Relaxed point defects in B2SeS (Cm)

Each is one defect in a periodic cell, named by the atoms that it adds and removes. Nearby atoms may have rearranged, and its site needn't be the most stable one. Unless it was free, the lattice is the bulk crystal's, which may come from another functional.

One interstitial H atom (B36HS18Se18, charge +1), relaxed in r2SCAN+rVV10:
73
Lattice="4.3211 4.7215 7.9558 2.9998 6.2953 -8.0165 -7.3209 7.8692 0.0607" pbc="T T T"
S -2.485 12.583 -7.407
B -3.673 14.166 -7.344
B -2.007 12.502 -5.554
Se 2.724 6.297 -5.484
B -1.993 9.42 -5.525
Se 2.72 9.446 -5.483
S -0.847 7.861 -5.19
S -0.833 11 -5.196
B 3.84 7.875 -4.76
B -3.476 9.44 -4.699
B -3.48 12.588 -4.7
B -0.875 7.865 -3.267
B -0.865 11.008 -3.267
B -0.817 14.163 -3.201
S 3.827 7.868 -2.848
S -3.508 9.447 -2.783
S 3.82 11.016 -2.843
S -3.496 12.594 -2.788
Se 0.285 3.151 -2.582
Se 0.281 6.296 -2.579
Se 0.284 9.438 -2.578
Se 0.306 12.576 -2.573
B -2.375 7.87 -2.472
B 4.963 9.448 -2.532
B -2.362 11.015 -2.472
B -2.362 14.166 -2.473
B -0.528 3.151 -0.629
B -0.524 6.291 -0.624
B -0.524 9.447 -0.622
B -0.529 12.588 -0.612
B -0.527 15.741 -0.616
Se -1.848 4.724 -0.455
Se -1.839 7.871 -0.459
Se 5.48 9.445 -0.52
Se -1.846 11.019 -0.46
Se -1.842 14.166 -0.464
B 0.643 3.165 0.604
S 1.833 4.728 0.56
B 0.65 6.303 0.605
S 1.834 7.872 0.563
B 0.65 9.443 0.607
S -5.487 9.451 0.609
S 1.83 11.015 0.569
B 0.646 12.584 0.617
S 1.834 14.155 0.563
B 0.649 15.723 0.612
H -2.773 7.873 2.28
B 2.33 4.745 2.427
B 2.336 7.875 2.433
B 2.326 11.01 2.438
Se -0.275 6.3 2.535
Se -0.278 9.439 2.535
B -5.009 9.531 2.462
Se -0.29 12.592 2.54
Se -0.282 15.738 2.536
S 3.481 6.302 2.76
S 3.479 9.446 2.762
S -3.833 11.034 2.819
S -3.989 7.87 2.9
B 0.848 4.722 3.26
B 0.853 7.871 3.26
B 0.839 11.023 3.262
B 3.454 6.299 4.684
B 3.449 9.444 4.685
B -3.862 11.025 4.748
S 0.818 7.868 5.175
S 0.809 11.016 5.177
Se -2.692 9.456 5.44
Se -2.708 12.594 5.435
B 1.961 6.297 5.487
B 1.955 9.445 5.488
B 3.799 4.725 7.331
Se 2.478 6.297 7.5

One interstitial H atom (B36HS18Se18, charge -1), loosely relaxed in r2SCAN+rVV10:
73
Lattice="4.3211 4.7215 7.9558 2.9998 6.2953 -8.0165 -7.3209 7.8692 0.0607" pbc="T T T"
S -2.483 12.59 -7.393
B -3.679 14.166 -7.343
Se 2.723 6.271 -5.499
B -1.963 9.434 -5.524
Se 2.651 9.437 -5.513
B -1.985 12.594 -5.524
S -0.817 7.86 -5.2
S -0.829 11.02 -5.203
B 3.825 7.862 -4.755
B -3.446 9.44 -4.701
B -3.469 12.585 -4.703
B -0.847 7.867 -3.278
B -0.85 11.023 -3.28
B -0.881 14.177 -3.262
B 4.83 9.452 -3.007
S 3.771 7.812 -2.825
S -3.473 9.438 -2.786
S 3.761 11.085 -2.814
S -3.492 12.572 -2.782
Se 0.264 3.14 -2.58
Se 0.288 6.286 -2.584
Se 0.297 9.447 -2.584
Se 0.282 12.607 -2.583
B -2.34 7.873 -2.474
B -2.343 11.016 -2.478
B -2.375 14.166 -2.456
B -0.535 3.139 -0.623
B -0.519 6.302 -0.629
B -0.51 9.445 -0.625
B -0.518 12.603 -0.62
B -0.552 15.776 -0.573
Se -1.839 4.73 -0.461
Se -1.836 7.877 -0.458
Se -1.825 11.017 -0.465
Se -1.842 14.166 -0.443
Se 5.497 9.436 -0.289
B 0.634 3.15 0.609
S 1.817 4.726 0.567
B 0.639 6.307 0.614
S 1.841 7.869 0.565
B 0.659 9.443 0.613
S -5.496 9.451 0.627
S 1.844 11.015 0.567
B 0.663 12.591 0.607
S 1.854 14.156 0.567
B 0.659 15.728 0.612
B 2.336 4.711 2.43
B 2.328 7.865 2.437
B 2.347 11.013 2.435
Se -0.298 6.323 2.508
B -4.985 9.461 2.488
Se -0.271 9.456 2.541
Se -0.259 12.595 2.536
Se -0.253 15.717 2.541
S 3.468 6.295 2.768
S -3.851 7.876 2.827
S 3.481 9.436 2.763
S -3.762 11.023 2.75
B 0.829 4.698 3.274
B 0.84 7.871 3.253
B 0.861 11.024 3.253
H 1.547 3.171 3.845
B 3.431 6.286 4.695
B 3.451 9.44 4.681
B -3.84 11.023 4.72
S 0.814 7.891 5.173
S 0.836 11.029 5.169
B 1.936 6.302 5.5
B 1.96 9.449 5.484
Se -2.743 9.456 5.451
Se -2.747 12.589 5.457
B 3.759 4.679 7.379
Se 2.469 6.293 7.508

One interstitial H atom (B36HS18Se18, atomic moments summing to 0.6 μB), loosely relaxed in r2SCAN+rVV10:
73
Lattice="4.3211 4.7215 7.9558 2.9998 6.2953 -8.0165 -7.3209 7.8692 0.0607" pbc="T T T"
S -2.512 12.598 -7.379
B -3.697 14.173 -7.329
Se 2.694 6.301 -5.464
B -2.004 9.45 -5.517
Se 2.699 9.454 -5.458
B -2.017 12.594 -5.509
S -0.849 7.881 -5.202
S -0.863 11.027 -5.187
B 3.82 7.874 -4.744
B -3.491 9.453 -4.695
B -3.502 12.595 -4.686
B -0.884 7.877 -3.279
B -0.888 11.021 -3.264
B -0.895 14.169 -3.259
S 3.796 7.872 -2.827
S -3.521 9.448 -2.78
S 3.802 11.017 -2.826
S -3.523 12.593 -2.769
Se 0.26 3.152 -2.569
Se 0.259 6.3 -2.581
Se 0.263 9.447 -2.574
Se 0.259 12.597 -2.574
B -2.381 7.879 -2.49
B 4.941 9.442 -2.512
B -2.381 11.02 -2.461
B -2.386 14.168 -2.453
B -0.546 3.155 -0.609
B -0.544 6.3 -0.629
B -0.547 9.448 -0.615
B -0.546 12.595 -0.613
B -0.545 15.743 -0.609
Se -1.864 4.729 -0.454
Se -1.867 7.875 -0.468
Se 5.46 9.447 -0.501
Se -1.865 11.02 -0.447
Se -1.863 14.17 -0.441
B 0.623 3.156 0.628
S 1.809 4.727 0.581
B 0.629 6.297 0.606
S 1.811 7.874 0.571
S -5.513 9.451 0.64
B 0.625 9.451 0.619
S 1.813 11.024 0.57
B 0.628 12.597 0.619
S 1.813 14.171 0.571
B 0.627 15.744 0.622
H -1.386 7.517 1.728
B 2.317 4.73 2.447
B 2.309 7.872 2.442
B 2.322 11.028 2.437
Se -0.331 6.326 2.504
B -5.016 9.451 2.509
Se -0.283 9.468 2.549
Se -0.294 12.602 2.545
Se -0.303 15.744 2.545
S 3.458 6.301 2.769
S -3.882 7.875 2.836
S 3.457 9.445 2.764
S -3.855 11.014 2.831
B 0.859 4.677 3.298
B 0.818 7.878 3.26
B 0.841 11.037 3.265
B 3.432 6.299 4.693
B 3.431 9.445 4.687
B -3.888 11.018 4.755
S 0.797 7.871 5.179
S 0.806 11.027 5.174
Se -2.742 9.445 5.449
Se -2.743 12.594 5.448
B 1.939 6.3 5.496
B 1.937 9.449 5.489
B 3.775 4.728 7.347
Se 2.457 6.302 7.508
